Relaxed structures: Ta4GaC3

The amount of N in Ta4GaC3 was varied, by putting it in place of one C atom (site 1 of 2) in cells of 48 and 16 atoms. In each cell the atoms and the lattice relaxed.

N substituting for C (site 1 of 2) in Ta4GaC3 (P63/mmc), 5.56% N, relaxed in r2SCAN:
{"group": "P-31m", "cell": {"a": 5.434, "c": 23.808}, "sites": [["C", "1b", 0, 0, 0.5], ["C", "2c", "1/3", "2/3", 0], ["C", "2d", "1/3", "2/3", 0.5], ["C", "6k", 0, 0.3319, 0.8912], ["C", "6k", 0, 0.3334, 0.6093], ["Ga", "6k", 0, 0.3316, 0.2497], ["N", "1a", 0, 0, 0], ["Ta", "2e", 0, 0, 0.1576], ["Ta", "2e", 0, 0, 0.3412], ["Ta", "4h", "1/3", "2/3", 0.1588], ["Ta", "4h", "1/3", "2/3", 0.3409], ["Ta", "6k", 0, 0.3336, 0.444], ["Ta", "6k", 0, 0.3401, 0.0566]]}

N substituting for C (site 1 of 2) in Ta4GaC3 (P63/mmc), 5.56% N, relaxed in PBEsol:
{"group": "P-31m", "cell": {"a": 5.405, "c": 23.718}, "sites": [["C", "1b", 0, 0, 0.5], ["C", "2c", "1/3", "2/3", 0], ["C", "2d", "1/3", "2/3", 0.5], ["C", "6k", 0, 0.3325, 0.8911], ["C", "6k", 0, 0.3334, 0.6093], ["Ga", "6k", 0, 0.332, 0.2497], ["N", "1a", 0, 0, 0], ["Ta", "2e", 0, 0, 0.1577], ["Ta", "2e", 0, 0, 0.3412], ["Ta", "4h", "1/3", "2/3", 0.1585], ["Ta", "4h", "1/3", "2/3", 0.341], ["Ta", "6k", 0, 0.3335, 0.4441], ["Ta", "6k", 0, 0.3384, 0.0564]]}

N substituting for C (site 1 of 2) in Ta4GaC3 (P63/mmc), 5.56% N, relaxed in HSE06:
{"group": "P-31m", "cell": {"a": 5.416, "c": 23.844}, "sites": [["C", "1b", 0, 0, 0.5], ["C", "2c", "1/3", "2/3", 0], ["C", "2d", "1/3", "2/3", 0.5], ["C", "6k", 0, 0.3323, 0.8916], ["C", "6k", 0, 0.3334, 0.6088], ["Ga", "6k", 0, 0.3316, 0.2497], ["N", "1a", 0, 0, 0], ["Ta", "2e", 0, 0, 0.1569], ["Ta", "2e", 0, 0, 0.3418], ["Ta", "4h", "1/3", "2/3", 0.158], ["Ta", "4h", "1/3", "2/3", 0.3415], ["Ta", "6k", 0, 0.3336, 0.4441], ["Ta", "6k", 0, 0.3392, 0.0564]]}

N substituting for C (site 1 of 2) in Ta4GaC3 (P63/mmc), 5.56% N, relaxed in HSEsol:
{"group": "P-31m", "cell": {"a": 5.388, "c": 23.68}, "sites": [["C", "1b", 0, 0, 0.5], ["C", "2c", "1/3", "2/3", 0], ["C", "2d", "1/3", "2/3", 0.5], ["C", "6k", 0, 0.3324, 0.8914], ["C", "6k", 0, 0.3334, 0.609], ["Ga", "6k", 0, 0.3316, 0.2497], ["N", "1a", 0, 0, 0], ["Ta", "2e", 0, 0, 0.1573], ["Ta", "2e", 0, 0, 0.3415], ["Ta", "4h", "1/3", "2/3", 0.1583], ["Ta", "4h", "1/3", "2/3", 0.3412], ["Ta", "6k", 0, 0.3336, 0.4441], ["Ta", "6k", 0, 0.3387, 0.0564]]}

N substituting for C (site 1 of 2) in Ta4GaC3 (P63/mmc), 16.7% N, relaxed in r2SCAN:
16
Lattice="3.1402 0 0 -1.5701 2.7195 0 0 0 23.7255" pbc="T T T"
N 0 0 0
Ta 0 1.813 1.381
C 1.57 0.906 2.576
Ta 0 0 3.742
Ga 0 1.813 5.916
Ta 0 0 8.079
C 1.57 0.906 9.264
Ta 0 1.813 10.53
C 0 0 11.863
Ta 1.57 0.906 13.195
C 0 1.813 14.462
Ta 0 0 15.646
Ga 1.57 0.906 17.809
Ta 0 0 19.984
C 0 1.813 21.15
Ta 1.57 0.906 22.345

N substituting for C (site 1 of 2) in Ta4GaC3 (P63/mmc), 16.7% N, relaxed in PBEsol:
16
Lattice="3.1232 0 0 -1.5616 2.7047 0 0 0 23.6393" pbc="T T T"
N 0 0 0
Ta 0 1.803 1.361
C 1.562 0.902 2.568
Ta 0 0 3.725
Ga 0 1.803 5.894
Ta 0 0 8.053
C 1.562 0.902 9.229
Ta 0 1.803 10.495
C 0 0 11.82
Ta 1.562 0.902 13.144
C 0 1.803 14.41
Ta 0 0 15.586
Ga 1.562 0.902 17.745
Ta 0 0 19.914
C 0 1.803 21.071
Ta 1.562 0.902 22.278

N substituting for C (site 1 of 2) in Ta4GaC3 (P63/mmc), 16.7% N, relaxed in HSE06:
16
Lattice="3.13 0 0 -1.565 2.7106 0 0 0 23.7653" pbc="T T T"
N 0 0 0
Ta 0 1.807 1.373
C 1.565 0.904 2.57
Ta 0 0 3.728
Ga 0 1.807 5.926
Ta 0 0 8.11
C 1.565 0.904 9.292
Ta 0 1.807 10.552
C 0 0 11.883
Ta 1.565 0.904 13.213
C 0 1.807 14.474
Ta 0 0 15.656
Ga 1.565 0.904 17.839
Ta 0 0 20.037
C 0 1.807 21.196
Ta 1.565 0.904 22.392

N substituting for C (site 1 of 2) in Ta4GaC3 (P63/mmc), 16.7% N, relaxed in HSEsol:
16
Lattice="3.1133 0 0 -1.5567 2.6962 0 0 0 23.6009" pbc="T T T"
N 0 0 0
Ta 0 1.797 1.361
C 1.557 0.899 2.556
Ta 0 0 3.708
Ga 0 1.797 5.884
Ta 0 0 8.046
C 1.557 0.899 9.221
Ta 0 1.797 10.477
C 0 0 11.8
Ta 1.557 0.899 13.124
C 0 1.797 14.38
Ta 0 0 15.555
Ga 1.557 0.899 17.717
Ta 0 0 19.893
C 0 1.797 21.045
Ta 1.557 0.899 22.24
